Relaxed structures from a DFT study of these cases:
- an O vacancy near the interface of amorphous HfO2 on amorphous InGa3Zn2O8
- an O vacancy with added 2 H near the interface of amorphous HfO2 on amorphous InGa3Zn2O8

They can include metastable forms and reference structures, such as a clean host or a free molecule. Learned potentials proposed many of the starting structures, and made any amorphous part.

A periodic cell (Ga30H2Hf40In10O159Zn20), relaxed in r2SCAN:
261
Lattice="11 0 0 0 11 0 0 0 25.96" pbc="T T T"
O 6.153 8.402 0.038
Ga 0.89 4.846 0.152
O 0.646 1.323 0.383
Ga 1.775 9.402 0.541
O 4.385 0.024 0.66
O 4.432 5.77 0.743
H 7.104 1.845 0.755
O 0.426 8.142 0.83
O 10.236 5.85 0.877
O 3.386 8.492 0.919
Zn 4.898 1.923 0.999
In 9.731 2.438 1.059
O 7.802 9.85 1.198
Zn 7.326 0.623 1.722
O 1.777 5.539 1.656
O 7.138 5.898 1.667
Zn 7.058 7.956 1.776
In 9.854 9.743 1.814
O 1.05 10.386 1.954
Ga 1.386 1.319 2.138
O 3.096 2.064 2.115
Zn 5.578 4.731 2.079
Ga 4.5 9.812 2.107
Ga 0.423 6.785 2.243
O 9.325 0.807 2.386
O 0.505 3.029 2.377
O 8.736 3.704 2.439
O 9.029 7.737 2.369
O 5.66 2.846 2.524
Ga 8.837 5.593 2.527
In 3.371 6.844 2.487
Zn 2.664 3.866 2.7
O 5.188 8.101 2.867
O 5.86 0.037 2.978
O 1.618 7.881 3.16
O 4.141 5.057 3.415
Zn 7.327 2.954 3.493
O 10.539 5.752 3.515
O 3.365 10.27 3.475
Zn 4.181 1.226 3.6
Ga 1.541 9.712 3.737
Ga 0.17 4.063 3.891
O 10.261 9.65 3.992
O 1.137 0.774 4.063
O 8.128 6.036 4.285
In 10.05 0.811 4.467
In 9.024 7.947 4.5
Ga 6.74 10.623 4.526
O 1.884 4.277 4.564
Ga 5.392 7.864 4.726
O 7.057 8.849 4.722
O 3.414 6.978 4.921
O 8.025 0.92 4.955
O 10.213 2.975 5.018
O 6.668 3.508 5.187
Ga 3.416 5.119 5.197
O 3.689 1.983 5.255
Ga 7.198 5.18 5.572
O 1.619 9.385 5.602
O 5.84 6.403 5.723
O 5.857 0.265 5.997
In 1.913 1.242 5.993
Zn 5.044 2.925 6.177
Ga 2.741 8.097 6.186
O 4.572 8.712 6.38
O 9.735 7.901 6.451
O 10.791 0.348 6.551
Zn 10.973 9.358 6.647
Ga 7.455 1.157 6.757
Ga 10.435 3.399 6.788
O 4.028 4.543 6.853
Ga 4.737 10.407 7.135
O 1.052 2.656 7.293
O 10.528 5.149 7.287
O 7.921 5.215 7.296
O 3.025 0.036 7.405
Zn 5.655 7.241 7.417
O 6.287 2.334 7.596
O 9.072 2.331 7.568
Ga 9.115 6.626 7.626
O 2.01 7.456 7.737
O 8.287 10.782 7.797
Ga 9.914 0.639 8.204
O 7.399 7.666 8.226
Zn 0.921 5.882 8.275
O 5.758 10.407 8.649
In 7.676 3.615 8.678
O 0.375 9.826 8.653
Ga 4.187 4.674 8.784
O 4.537 6.667 8.889
Ga 7.438 9.435 8.858
Ga 2.177 10.344 8.895
Zn 1.754 2.659 9.005
Zn 5.455 1.546 9.193
O 3.752 2.874 9.15
O 10.197 6.902 9.213
Ga 2.844 7.4 9.462
O 5.994 4.628 9.595
O 2.362 5.472 9.599
O 3.442 9.19 9.58
O 1.931 0.782 9.969
O 9.908 1.016 10.04
Ga 10.713 8.693 10.006
O 7.174 2.053 10.092
O 8.941 9.336 10.13
In 6.319 6.647 10.186
O 8.862 4.161 10.445
O 6.422 8.831 10.491
O 1.327 7.835 10.607
Ga 9.553 5.871 10.68
Ga 4.864 9.903 10.659
O 4.835 0.725 10.801
O 1.13 3.151 10.755
Ga 8.303 0.927 11.008
Zn 0.481 0.442 11.145
In 3.294 2.006 11.2
O 8.146 6.859 11.188
Ga 1.843 4.814 11.409
Zn 7.219 3.467 11.548
O 3.539 4.031 11.69
O 10.97 5.322 11.695
Ga 7.951 8.803 11.687
O 5.071 6.684 11.867
O 0.078 9.602 11.859
In 10.267 3.139 12.011
O 7.69 10.678 12.209
O 4.506 9.374 12.374
O 8.347 2.097 12.503
Ga 4.741 5.06 12.524
Ga 1.129 8.04 12.496
O 10.973 1.288 12.825
O 2.104 6.322 12.818
O 2.798 0.935 12.917
O 6.249 4.131 12.979
Zn 5.682 8.067 13.174
O 1.287 3.718 13.332
O 10.585 7.401 13.417
O 7.586 8.247 13.384
Zn 10.365 10.402 13.463
Zn 3.449 10.222 13.622
O 9.71 4.179 13.822
Hf 0.246 5.508 13.874
Hf 7.416 0.8 14.075
Hf 1.56 1.938 14.096
O 2.105 8.611 14.06
O 4.301 5.228 14.374
Zn 8.922 7.449 14.52
O 5.727 2.014 14.701
Hf 3.181 6.911 14.699
O 8.917 10.658 14.728
Hf 5.745 4.004 15.041
O 4.923 7.928 14.958
O 0.532 10.777 15.046
O 6.123 10.601 15.249
O 8.469 2.118 15.338
O 1.667 5.654 15.359
O 3.034 2.418 15.498
O 3.296 10.565 15.521
O 7.343 5.037 15.606
O 10.084 5.924 15.629
O 0.399 2.179 15.757
Hf 9.147 4.059 15.822
Hf 9.945 0.827 16.095
Hf 4.613 0.958 16.108
Hf 1.571 9.442 16.142
O 7.957 7.833 16.151
Hf 6.178 8.843 16.392
O 2.712 7.654 16.593
O 0.004 8.085 16.694
O 5.409 3.947 17.027
O 10.969 4.089 17.073
Hf 0.696 6.182 17.072
Hf 1.84 2.957 17.152
O 10.145 10.357 17.483
O 5.992 1.219 17.587
O 5.494 7.191 17.554
O 8.449 4.253 17.749
Hf 9.15 8.466 17.721
Hf 6.86 5.621 17.787
O 3.523 1.844 17.884
O 9.537 1.814 17.876
O 4.95 9.734 17.864
O 7.513 9.682 17.852
O 2.177 10.038 17.899
O 2.199 4.798 17.997
Hf 3.696 8.08 18.422
O 1.073 1.725 18.556
O 8.257 6.824 18.685
Hf 5.304 2.827 18.787
Hf 10.064 3.624 18.913
O 10.763 5.739 18.91
O 1.665 7.494 18.979
Hf 10.112 0.397 19.232
Hf 6.429 10.919 19.16
Hf 2.725 0.452 19.306
O 6.096 4.757 19.411
O 10.143 8.406 19.524
O 3.841 6.421 19.632
O 6.934 2.092 19.823
Hf 1.796 5.596 19.897
O 4.673 0.901 19.974
O 3.313 9.407 20.088
O 8.38 10.785 20.07
O 0.81 10.767 20.181
O 0.772 3.855 20.299
O 8.911 4.509 20.346
O 9.902 2.046 20.447
O 4.211 3.399 20.419
Hf 9.48 6.486 20.447
Hf 0.98 8.751 20.499
O 6.147 9.684 20.815
O 2.428 1.53 21.137
Hf 4.742 5.295 21.137
Hf 7.612 3.245 21.307
O 0.408 6.757 21.269
O 8.06 7.628 21.318
Hf 0.621 2.228 21.492
O 2.671 5.562 21.716
Hf 8.084 9.582 21.711
Hf 4.426 9.027 21.878
O 10.294 9.405 21.87
Hf 4.253 1.977 22.003
O 6.636 4.891 21.975
O 5.261 7.131 21.986
O 2.316 8.414 22.109
O 6.267 2.158 22.602
O 9.107 5.735 22.647
O 4.395 10.95 22.562
O 8.743 2.727 22.91
O 4.243 3.942 22.872
Hf 1.65 6.746 23.043
Hf 7.178 6.668 22.956
O 0.562 3.415 23.087
O 0.448 0.902 23.21
O 6.926 8.735 23.294
O 8.661 10.616 23.404
Hf 10.664 10.12 23.666
Hf 9.755 4.239 23.798
O 3.231 1.68 24.004
O 0.412 8.214 23.964
O 4.209 8.903 24.029
O 3.092 6.313 24.376
Hf 7.158 2.164 24.451
O 0.304 5.777 24.464
O 5.782 5.959 24.484
Hf 3.991 10.841 24.593
Hf 1.325 2.11 24.673
O 6.331 0.262 24.771
Hf 4.155 4.449 24.751
O 8.291 7.053 24.82
O 8.089 3.986 25.009
Hf 7.529 9.661 25.027
O 1.993 10.373 24.973
Hf 10.197 7.346 25.334
H 8.888 1.515 25.428
O 5.458 3.014 25.365
O 2.352 3.797 25.449
Hf 4.546 7.425 25.387
O 9.649 9.444 25.42
O 10.736 3.488 25.501
Zn 7.283 5.546 25.765

A periodic cell (Ga30H2Hf40In10O159Zn20, charge +4), relaxed in r2SCAN:
261
Lattice="11 0 0 0 11 0 0 0 25.96" pbc="T T T"
O 5.944 8.576 0.311
Ga 1.652 9.312 0.478
O 1.018 1.468 0.588
O 4.078 10.823 0.649
O 4.43 5.617 0.723
O 0.214 8.113 0.697
O 9.726 6.023 0.904
O 3.187 8.312 0.934
O 7.668 10.735 0.933
Zn 7.88 1.646 1.391
In 10.466 2.793 1.45
O 1.628 5.63 1.388
Zn 4.969 1.292 1.537
O 7.086 5.666 1.578
H 6.931 10.559 1.594
In 9.759 9.883 1.733
Zn 6.792 7.654 1.886
O 1.035 10.276 1.94
O 6.274 2.59 2.026
Zn 5.524 4.507 2.034
Ga 0.262 6.705 2.033
Ga 4.387 9.519 2.034
O 9.592 0.986 2.301
Ga 1.656 1.095 2.305
O 8.56 8.232 2.318
O 8.792 3.541 2.481
Ga 8.751 5.412 2.514
In 3.187 6.559 2.549
O 3.383 1.693 2.571
O 5.834 10.699 2.718
O 0.989 3.012 2.826
O 5.054 7.827 2.849
O 1.414 7.692 3.109
O 10.471 5.657 3.388
O 4.178 4.832 3.479
O 3.294 9.848 3.526
Zn 2.93 3.275 3.637
Zn 7.47 2.757 3.714
Ga 1.363 9.471 3.736
O 10.211 9.664 3.922
O 1.189 0.589 4.124
Ga 0.348 4.223 4.136
O 8.008 6.073 4.149
Zn 3.893 0.549 4.193
In 10.079 0.802 4.445
In 8.86 8.027 4.421
Ga 6.632 10.592 4.372
Ga 5.225 7.865 4.72
O 3.354 7.005 4.845
O 6.889 8.848 4.812
O 7.924 0.917 4.87
O 10.266 2.995 5.047
O 6.465 3.557 5.048
O 1.938 4.537 4.953
O 3.409 2.1 5.283
Ga 3.642 5.244 5.36
O 5.387 0.261 5.55
Ga 7.103 5.193 5.482
O 1.482 9.253 5.604
O 5.678 6.336 5.671
In 1.736 1.155 6.136
Zn 4.954 2.825 6.2
Ga 2.653 8.04 6.204
O 9.623 7.856 6.349
O 4.482 8.629 6.41
O 10.718 0.299 6.487
Zn 10.862 9.281 6.658
Ga 7.615 1.153 6.767
Ga 10.386 3.39 6.846
O 4.146 4.498 6.957
Ga 4.697 10.366 7.012
O 7.876 5.174 7.173
O 10.483 5.135 7.315
Zn 5.623 7.193 7.407
O 2.982 10.969 7.377
O 6.29 2.208 7.464
O 9.019 2.287 7.538
O 0.885 2.515 7.461
Ga 9.072 6.596 7.581
O 8.372 10.706 7.694
O 1.982 7.397 7.761
Ga 9.982 0.566 8.236
O 7.369 7.619 8.199
Zn 0.875 5.858 8.336
O 5.861 10.466 8.373
In 7.625 3.618 8.629
O 0.339 9.878 8.624
Ga 7.428 9.418 8.781
Ga 4.197 4.646 8.876
O 4.535 6.629 8.911
Ga 2.184 10.318 8.923
Zn 5.482 1.431 9.117
Zn 1.781 2.668 9.071
O 3.781 2.824 9.157
O 10.169 6.936 9.169
Ga 2.837 7.366 9.473
O 3.477 9.157 9.537
O 6.018 4.611 9.646
O 2.346 5.446 9.634
O 1.964 0.755 9.995
O 9.904 1.043 10.03
O 7.15 2.052 10.023
Ga 10.683 8.725 9.999
O 8.912 9.373 10.074
In 6.326 6.669 10.182
O 8.836 4.202 10.373
O 6.39 8.891 10.417
O 1.312 7.889 10.579
O 4.86 0.642 10.74
Ga 9.536 5.905 10.651
Ga 4.799 9.834 10.73
O 1.113 3.135 10.79
Ga 8.289 0.971 10.98
Zn 0.482 0.509 11.153
In 3.373 1.977 11.196
O 8.145 6.919 11.168
Zn 7.177 3.529 11.469
Ga 1.839 4.779 11.457
Ga 7.924 8.87 11.644
O 3.576 4.023 11.664
O 10.94 5.34 11.684
O 5.069 6.703 11.849
O 0.059 9.647 11.846
In 10.225 3.195 11.999
O 7.7 10.731 12.196
O 4.427 9.308 12.411
O 8.317 2.17 12.457
Ga 4.744 5.078 12.513
Ga 1.124 8.089 12.476
O 10.957 1.352 12.827
O 2.106 6.373 12.804
O 2.825 0.979 12.931
O 6.298 4.211 12.972
Zn 5.686 8.049 13.175
O 1.321 3.798 13.301
O 7.566 8.313 13.344
O 10.581 7.44 13.394
Zn 10.371 10.464 13.457
Zn 3.427 10.256 13.628
O 9.731 4.219 13.858
Hf 0.251 5.561 13.863
Hf 7.433 0.875 14.057
Hf 1.551 2.006 14.06
O 2.076 8.655 14.073
O 4.333 5.27 14.369
Zn 8.928 7.531 14.443
O 5.742 2.101 14.684
Hf 3.188 6.95 14.669
O 8.936 10.744 14.731
Hf 5.82 4.084 15.005
O 4.929 7.968 14.963
O 0.558 10.884 15.048
O 6.119 10.671 15.199
O 8.464 2.206 15.344
O 1.702 5.677 15.344
O 3.027 2.459 15.474
O 3.322 10.593 15.529
O 10.139 5.984 15.647
O 0.38 2.315 15.717
O 7.402 5.111 15.659
Hf 9.212 4.123 15.855
Hf 9.96 0.936 16.08
Hf 4.607 1.032 16.051
O 7.998 7.957 16.079
Hf 1.592 9.522 16.109
Hf 6.193 8.921 16.328
O 2.713 7.687 16.586
O 0.034 8.177 16.67
O 5.469 4.071 17.046
Hf 0.763 6.277 17.031
Hf 1.862 3.043 17.117
O 0.017 4.167 17.116
O 5.966 1.271 17.546
O 5.545 7.239 17.536
O 10.174 10.476 17.479
Hf 9.179 8.623 17.6
O 8.525 4.4 17.837
Hf 6.857 5.653 17.761
O 4.979 9.761 17.849
O 7.546 9.824 17.767
O 3.53 1.91 17.852
O 9.566 1.925 17.887
O 2.173 10.092 17.907
O 2.255 4.865 18.001
Hf 3.755 8.114 18.377
O 1.091 1.825 18.551
O 8.256 7.011 18.635
Hf 5.321 2.881 18.741
Hf 10.133 3.725 18.935
O 10.851 5.831 18.891
O 1.723 7.548 18.976
Hf 6.435 10.963 19.097
Hf 2.697 0.542 19.241
Hf 10.084 0.484 19.24
O 6.215 4.774 19.487
O 10.176 8.592 19.487
O 3.908 6.461 19.631
O 6.992 2.204 19.7
Hf 1.856 5.647 19.88
O 4.673 0.958 19.958
O 3.315 9.431 20.067
O 8.349 10.859 20.088
Hf 9.52 6.727 20.191
O 0.796 10.852 20.172
O 4.174 3.463 20.35
O 0.819 3.926 20.341
Hf 1.087 8.851 20.42
O 9.886 2.158 20.472
O 9.073 4.728 20.512
O 6.172 9.624 20.695
O 2.395 1.562 21.143
Hf 4.783 5.304 21.11
Hf 7.655 3.424 21.151
O 0.39 6.896 21.253
Hf 0.617 2.311 21.521
O 2.706 5.678 21.741
O 8.363 7.61 21.655
Hf 8.077 9.687 21.746
Hf 4.468 9.062 21.808
Hf 4.234 1.966 21.886
O 6.717 5.013 22.015
O 5.255 7.138 22.008
O 10.154 9.7 21.983
O 2.286 8.547 22.12
O 6.305 2.058 22.257
O 4.368 10.916 22.504
O 4.348 3.928 22.811
O 8.684 2.913 22.91
Hf 7.035 6.817 22.995
Hf 1.605 6.877 22.964
O 0.662 3.498 23.135
O 6.727 8.942 23.178
O 0.353 1.061 23.348
O 8.392 10.944 23.52
Hf 10.683 10.21 23.791
Hf 7.199 1.731 23.946
O 0.23 8.234 23.913
O 3.306 1.622 23.957
Hf 9.93 4.034 24.076
O 8.62 5.525 24.126
O 4.144 8.799 24.052
O 0.252 5.797 24.387
O 5.765 6.066 24.535
Hf 3.944 10.763 24.544
O 2.857 6.303 24.567
O 6.021 0.228 24.713
Hf 1.511 2.1 24.739
Hf 4.554 4.314 24.709
O 7.995 7.659 24.902
O 1.768 10.337 24.896
O 6.06 3.101 25.012
Hf 7.375 9.633 25.05
Hf 9.979 7.289 25.216
O 2.719 3.697 25.337
Hf 4.415 7.39 25.485
O 9.527 9.637 25.45
O 8.561 2.627 25.582
O 0.095 3.609 25.64
Ga 1.615 5.145 25.612
Zn 7.422 5.796 25.695
H 7.822 3.246 25.766

A periodic cell (Ga30H2Hf40In10O159Zn20, charge +2), relaxed in r2SCAN:
261
Lattice="11 0 0 0 11 0 0 0 25.96" pbc="T T T"
O 0.869 1.385 0.438
O 5.925 8.551 0.375
Ga 1.676 9.338 0.491
O 4.129 10.819 0.638
O 4.501 5.58 0.705
O 0.228 8.186 0.701
Zn 7.771 1.659 0.922
O 3.214 8.305 0.919
O 9.763 6.147 0.951
O 7.621 10.643 1.018
In 10.153 2.624 1.217
O 1.667 5.657 1.423
Zn 4.937 1.358 1.47
H 6.904 10.541 1.685
O 7.072 5.725 1.78
In 9.77 9.875 1.783
O 6.28 2.585 2.008
Ga 0.292 6.759 2.034
Zn 6.815 7.687 1.966
Ga 4.386 9.51 2.023
O 1.074 10.308 1.959
Zn 5.561 4.479 2.094
Ga 1.488 1.175 2.223
O 9.639 0.872 2.421
O 3.268 1.724 2.425
O 8.573 8.267 2.402
O 0.803 2.974 2.579
Ga 8.804 5.466 2.562
In 3.214 6.581 2.562
O 8.918 3.629 2.653
O 5.045 7.833 2.888
O 5.695 10.796 2.858
O 1.471 7.732 3.103
O 10.532 5.742 3.429
Zn 2.902 3.258 3.507
O 4.158 4.822 3.479
O 3.313 9.82 3.548
Zn 7.537 2.687 3.618
Ga 1.382 9.5 3.763
Ga 0.241 4.123 3.941
Zn 3.891 0.561 4.01
O 10.316 9.609 4.007
O 1.236 0.636 4.141
O 8.114 6.091 4.255
Ga 6.67 10.588 4.392
In 10.111 0.785 4.485
In 8.929 8.025 4.484
Ga 5.259 7.837 4.746
O 7.965 0.914 4.835
O 1.88 4.365 4.807
O 6.913 8.835 4.789
O 3.343 6.946 4.9
O 10.303 2.949 5.04
O 6.54 3.525 5.008
O 3.564 2.014 5.196
Ga 3.502 5.159 5.329
Ga 7.142 5.165 5.48
O 1.543 9.28 5.646
O 5.729 6.325 5.687
O 5.725 0.262 5.849
In 1.815 1.196 6.105
Zn 5.02 2.87 6.138
Ga 2.679 8.031 6.224
O 9.646 7.888 6.435
O 4.508 8.636 6.418
O 10.757 0.314 6.55
Ga 7.401 1.081 6.692
Zn 10.915 9.3 6.692
Ga 10.418 3.39 6.807
O 4.079 4.47 6.927
Ga 4.727 10.347 7.1
O 7.87 5.18 7.205
O 10.482 5.125 7.337
O 3.024 0.007 7.399
O 0.99 2.608 7.387
Zn 5.649 7.152 7.409
O 6.27 2.286 7.52
O 9.023 2.304 7.506
Ga 9.084 6.583 7.599
O 8.274 10.732 7.699
O 2.004 7.359 7.772
Ga 9.858 0.648 8.18
O 7.367 7.614 8.233
Zn 0.884 5.837 8.347
In 7.659 3.597 8.622
O 0.387 9.803 8.645
O 5.788 10.42 8.563
Ga 7.428 9.407 8.821
Ga 4.198 4.635 8.856
O 4.54 6.609 8.909
Ga 2.183 10.311 8.909
Zn 1.759 2.647 9.063
Zn 5.453 1.495 9.158
O 3.767 2.831 9.184
O 10.178 6.907 9.199
Ga 2.844 7.355 9.488
O 3.467 9.149 9.544
O 6.023 4.593 9.647
O 2.354 5.433 9.651
O 1.955 0.748 9.989
O 9.881 1.016 10.004
O 7.159 2.044 10.037
Ga 10.701 8.69 9.997
O 8.925 9.344 10.089
In 6.328 6.646 10.194
O 8.851 4.175 10.397
O 6.41 8.847 10.469
O 1.322 7.848 10.61
Ga 9.543 5.881 10.669
Ga 4.837 9.864 10.675
O 4.862 0.68 10.794
O 1.111 3.122 10.789
Ga 8.286 0.956 10.991
Zn 0.454 0.471 11.118
In 3.331 1.97 11.217
O 8.148 6.881 11.196
Zn 7.166 3.514 11.461
Ga 1.837 4.767 11.459
O 3.557 4.003 11.712
O 10.951 5.326 11.7
Ga 7.946 8.836 11.664
O 5.054 6.685 11.854
O 0.058 9.623 11.858
In 10.219 3.183 12.014
O 7.721 10.705 12.207
O 4.447 9.329 12.37
O 8.302 2.152 12.471
Ga 4.74 5.064 12.529
Ga 1.123 8.068 12.491
O 10.935 1.323 12.798
O 2.109 6.345 12.832
O 2.79 0.95 12.94
O 6.3 4.202 12.97
Zn 5.676 8.061 13.155
O 1.291 3.757 13.313
O 10.583 7.417 13.41
O 7.566 8.286 13.363
Zn 10.355 10.454 13.453
Zn 3.444 10.237 13.612
O 9.714 4.217 13.86
Hf 0.256 5.538 13.88
Hf 7.42 0.863 14.06
Hf 1.512 1.958 14.075
O 2.083 8.642 14.071
O 4.348 5.258 14.391
Zn 8.92 7.48 14.463
O 5.72 2.091 14.684
Hf 3.19 6.931 14.681
O 8.93 10.736 14.733
Hf 5.847 4.076 15.013
O 4.926 7.965 14.951
O 0.564 10.908 15.049
O 6.115 10.663 15.204
O 8.432 2.191 15.35
O 1.703 5.658 15.364
O 2.978 2.421 15.481
O 3.328 10.576 15.516
O 0.307 2.348 15.704
O 7.425 5.103 15.651
O 10.141 5.965 15.658
Hf 9.231 4.093 15.87
Hf 9.938 0.927 16.089
Hf 4.595 1.027 16.059
O 7.992 7.938 16.09
Hf 1.592 9.516 16.105
Hf 6.191 8.91 16.333
O 2.714 7.684 16.585
O 0.033 8.172 16.662
O 5.475 4.063 17.036
Hf 1.844 3.043 17.124
O 0.018 4.17 17.139
Hf 0.764 6.274 17.058
O 5.96 1.275 17.542
O 5.543 7.236 17.533
O 10.162 10.465 17.479
Hf 9.176 8.599 17.619
O 8.516 4.376 17.827
Hf 6.875 5.658 17.771
O 4.97 9.758 17.846
O 7.535 9.798 17.775
O 3.526 1.92 17.852
O 9.555 1.922 17.885
O 2.163 10.096 17.891
O 2.258 4.861 18.005
Hf 3.752 8.1 18.383
O 1.08 1.797 18.526
O 8.292 6.974 18.627
Hf 5.316 2.896 18.753
O 10.841 5.833 18.905
Hf 10.119 3.733 18.953
O 1.719 7.538 18.962
Hf 6.424 10.973 19.097
Hf 2.705 0.537 19.241
Hf 10.085 0.48 19.236
O 6.195 4.799 19.472
O 10.198 8.569 19.478
O 3.896 6.46 19.634
O 6.984 2.214 19.706
O 4.67 0.963 19.942
Hf 1.854 5.643 19.902
O 3.302 9.426 20.053
O 8.341 10.87 20.056
O 0.795 10.844 20.171
O 0.824 3.911 20.31
Hf 9.518 6.728 20.26
O 4.179 3.471 20.358
Hf 1.09 8.84 20.42
O 9.878 2.154 20.471
O 9.058 4.714 20.505
O 6.136 9.693 20.727
O 2.406 1.567 21.103
Hf 4.792 5.32 21.142
Hf 7.663 3.392 21.193
O 0.409 6.9 21.26
O 8.184 7.71 21.434
Hf 0.62 2.287 21.509
Hf 8.031 9.724 21.739
O 2.704 5.694 21.755
Hf 4.445 9.042 21.818
Hf 4.225 1.968 21.91
O 6.723 4.98 22.024
O 5.291 7.156 21.97
O 10.115 9.678 21.954
O 2.301 8.551 22.118
O 6.304 2.02 22.262
O 4.348 10.911 22.502
O 4.342 3.928 22.808
O 8.683 2.914 22.951
Hf 7.145 6.802 22.995
Hf 1.619 6.897 23.016
O 0.658 3.509 23.071
O 6.82 8.885 23.233
O 0.381 1.016 23.264
O 9.107 6.04 23.366
O 8.417 10.954 23.517
Hf 10.606 10.225 23.758
O 3.252 1.627 23.917
Hf 9.9 4.301 23.897
O 0.241 8.289 23.895
Hf 7.175 1.718 23.984
O 4.192 8.794 24.041
O 0.354 5.875 24.485
O 5.774 6.02 24.482
Hf 3.896 10.77 24.536
O 2.902 6.279 24.56
O 6.045 0.155 24.687
Hf 1.421 2.155 24.68
Hf 4.526 4.278 24.727
O 1.833 10.299 24.887
O 5.881 2.909 25.022
O 7.924 7.475 25.018
Hf 7.336 9.56 25.112
O 8.325 4.308 25.25
Hf 9.963 7.331 25.204
O 2.695 3.674 25.371
O 9.446 9.532 25.416
O 0.018 3.632 25.518
Hf 4.423 7.353 25.457
Ga 1.56 5.079 25.688
H 8.213 3.523 25.833
Zn 7.245 5.77 25.854
